Relaxed structures: Ag2GeS2Te

Films of Ag2GeS2Te with (010) faces were cut to different thicknesses. Each has the bulk's composition, and bare surfaces. Indices refer to the conventional cell of the ordered crystal (Imm2). The in-plane lattice was held at the bulk's, and all atoms relaxed.

Ag2GeS2Te (Imm2), relaxed in r2SCAN+D3(BJ):
{"group": "Imm2", "cell": {"a": 4.11, "b": 11.946, "c": 6.06}, "sites": [["Ag", "4d", 0, 0.3203, 0.9972], ["Ge", "2a", 0, 0, 0.9199], ["S", "4d", 0, 0.1574, 0.7334], ["Te", "2b", 0, 0.5, 0.6971]]}

The (010) surface of Ag2GeS2Te (Imm2), 5.9 Å film, relaxed in HSE06:
6
Lattice="4.1361 0 0 0 6.1466 0 0 0 17.2476" pbc="T T F"
S 2.068 1.449 6.682
Ag 0 0.132 6.989
Ge 2.068 2.441 8.624
Te 0 4.097 8.624
Ag 0 0.132 10.259
S 2.068 1.449 10.566

The (010) surface of Ag2GeS2Te (Imm2), 5.9 Å film, relaxed in PBEsol:
6
Lattice="4.1345 0 0 0 5.9556 0 0 0 17.2476" pbc="T T F"
S 2.067 1.357 6.653
Ag 0 0.178 7.031
Ge 2.067 2.34 8.624
Te 0 3.988 8.624
Ag 0 0.178 10.216
S 2.067 1.357 10.594

The (010) surface of Ag2GeS2Te (Imm2), 5.9 Å film, relaxed in r2SCAN:
6
Lattice="4.1379 0 0 0 6.1006 0 0 0 17.2476" pbc="T T F"
S 2.069 1.425 6.672
Ag 0 0.148 7.03
Ge 2.069 2.413 8.624
Te 0 4.07 8.624
Ag 0 0.148 10.218
S 2.069 1.425 10.575

The (010) surface of Ag2GeS2Te (Imm2), 5.9 Å film, relaxed in r2SCAN+D3(BJ):
6
Lattice="4.1098 0 0 0 6.061 0 0 0 17.2476" pbc="T T F"
S 2.055 1.428 6.662
Ag 0 0.135 7.015
Ge 2.055 2.392 8.624
Te 0 4.048 8.624
Ag 0 0.135 10.232
S 2.055 1.428 10.585

The (010) surface of Ag2GeS2Te (Imm2), 11.9 Å film, relaxed in HSE06:
12
Lattice="4.1361 0 0 0 6.1466 0 0 0 23.1821" pbc="T T F"
S 2.068 1.484 6.621
Ag 0 0.176 6.995
Ge 2.068 2.51 8.536
Te 0 4.167 8.642
S 2.068 1.407 10.444
Ag 0 6.103 10.767
Ag 2.068 3.03 12.415
S 0 4.48 12.738
Te 2.068 1.093 14.54
Ge 0 5.583 14.646
Ag 2.068 3.25 16.187
S 0 4.557 16.561

The (010) surface of Ag2GeS2Te (Imm2), 11.9 Å film, relaxed in PBEsol:
12
Lattice="4.1345 0 0 0 5.9556 0 0 0 23.1821" pbc="T T F"
S 2.067 1.389 6.646
Ag 0 0.224 7.1
Ge 2.067 2.414 8.584
Te 0 4.068 8.719
S 2.067 1.314 10.522
Ag 0 5.946 10.79
Ag 2.067 2.968 12.392
S 0 4.292 12.66
Te 2.067 1.09 14.463
Ge 0 5.392 14.598
Ag 2.067 3.202 16.082
S 0 4.366 16.536

The (010) surface of Ag2GeS2Te (Imm2), 11.9 Å film, relaxed in r2SCAN:
12
Lattice="4.1379 0 0 0 6.1006 0 0 0 23.1821" pbc="T T F"
S 2.069 1.46 6.617
Ag 0 0.192 7.065
Ge 2.069 2.485 8.536
Te 0 4.148 8.685
S 2.069 1.372 10.449
Ag 0 6.071 10.807
Ag 2.069 3.021 12.375
S 0 4.422 12.733
Te 2.069 1.098 14.497
Ge 0 5.535 14.646
Ag 2.069 3.243 16.117
S 0 4.511 16.565

The (010) surface of Ag2GeS2Te (Imm2), 11.9 Å film, relaxed in r2SCAN+D3(BJ):
12
Lattice="4.1098 0 0 0 6.061 0 0 0 23.1821" pbc="T T F"
S 2.055 1.465 6.606
Ag 0 0.178 7.088
Ge 2.055 2.47 8.531
Te 0 4.128 8.728
S 2.055 1.35 10.437
Ag 0 6.035 10.855
Ag 2.055 3.005 12.328
S 0 4.38 12.745
Te 2.055 1.097 14.454
Ge 0 5.501 14.652
Ag 2.055 3.209 16.095
S 0 4.495 16.577

The (010) surface of Ag2GeS2Te (Imm2), 17.8 Å film, relaxed in HSE06:
18
Lattice="4.1361 0 0 0 6.1466 0 0 0 29.1166" pbc="T T F"
S 2.068 1.496 6.575
Ag 0 0.191 6.944
Ge 2.068 2.523 8.491
Te 0 4.179 8.587
S 2.068 1.423 10.399
Ag 0 6.119 10.698
Ag 2.068 3.023 12.395
S 0 4.501 12.675
Te 2.068 1.152 14.558
Ge 0 5.626 14.558
S 0 4.501 16.442
Ag 2.068 3.023 16.722
Ag 0 6.119 18.418
S 2.068 1.423 18.718
Te 0 4.179 20.53
Ge 2.068 2.523 20.626
Ag 0 0.191 22.173
S 2.068 1.496 22.542

The (010) surface of Ag2GeS2Te (Imm2), 17.8 Å film, relaxed in PBEsol:
18
Lattice="4.1345 0 0 0 5.9556 0 0 0 29.1166" pbc="T T F"
S 2.067 1.402 6.65
Ag 0 0.239 7.096
Ge 2.067 2.426 8.589
Te 0 4.079 8.708
S 2.067 1.328 10.528
Ag 0 0.002 10.768
Ag 2.067 2.954 12.422
S 0 4.316 12.651
Te 2.067 1.17 14.558
Ge 0 5.444 14.558
S 0 4.316 16.466
Ag 2.067 2.954 16.694
Ag 0 0.002 18.348
S 2.067 1.328 18.589
Te 0 4.079 20.409
Ge 2.067 2.426 20.527
Ag 0 0.239 22.021
S 2.067 1.402 22.467

The (010) surface of Ag2GeS2Te (Imm2), 17.8 Å film, relaxed in r2SCAN:
18
Lattice="4.1379 0 0 0 6.1006 0 0 0 29.1166" pbc="T T F"
S 2.069 1.475 6.584
Ag 0 0.21 7.024
Ge 2.069 2.5 8.504
Te 0 4.162 8.637
S 2.069 1.391 10.419
Ag 0 6.09 10.741
Ag 2.069 2.997 12.383
S 0 4.447 12.672
Te 2.069 1.166 14.558
Ge 0 5.578 14.558
S 0 4.447 16.445
Ag 2.069 2.997 16.734
Ag 0 6.09 18.376
S 2.069 1.391 18.698
Te 0 4.162 20.48
Ge 2.069 2.5 20.613
Ag 0 0.21 22.093
S 2.069 1.475 22.533

The (010) surface of Ag2GeS2Te (Imm2), 17.8 Å film, relaxed in r2SCAN+D3(BJ):
18
Lattice="4.1098 0 0 0 6.061 0 0 0 29.1166" pbc="T T F"
S 2.055 1.483 6.592
Ag 0 0.2 7.06
Ge 2.055 2.49 8.517
Te 0 4.145 8.692
S 2.055 1.376 10.427
Ag 0 0.001 10.791
Ag 2.055 2.96 12.385
S 0 4.405 12.679
Te 2.055 1.161 14.558
Ge 0 5.535 14.558
S 0 4.405 16.438
Ag 2.055 2.96 16.731
Ag 0 0.001 18.325
S 2.055 1.376 18.689
Te 0 4.145 20.425
Ge 2.055 2.49 20.599
Ag 0 0.2 22.056
S 2.055 1.483 22.525
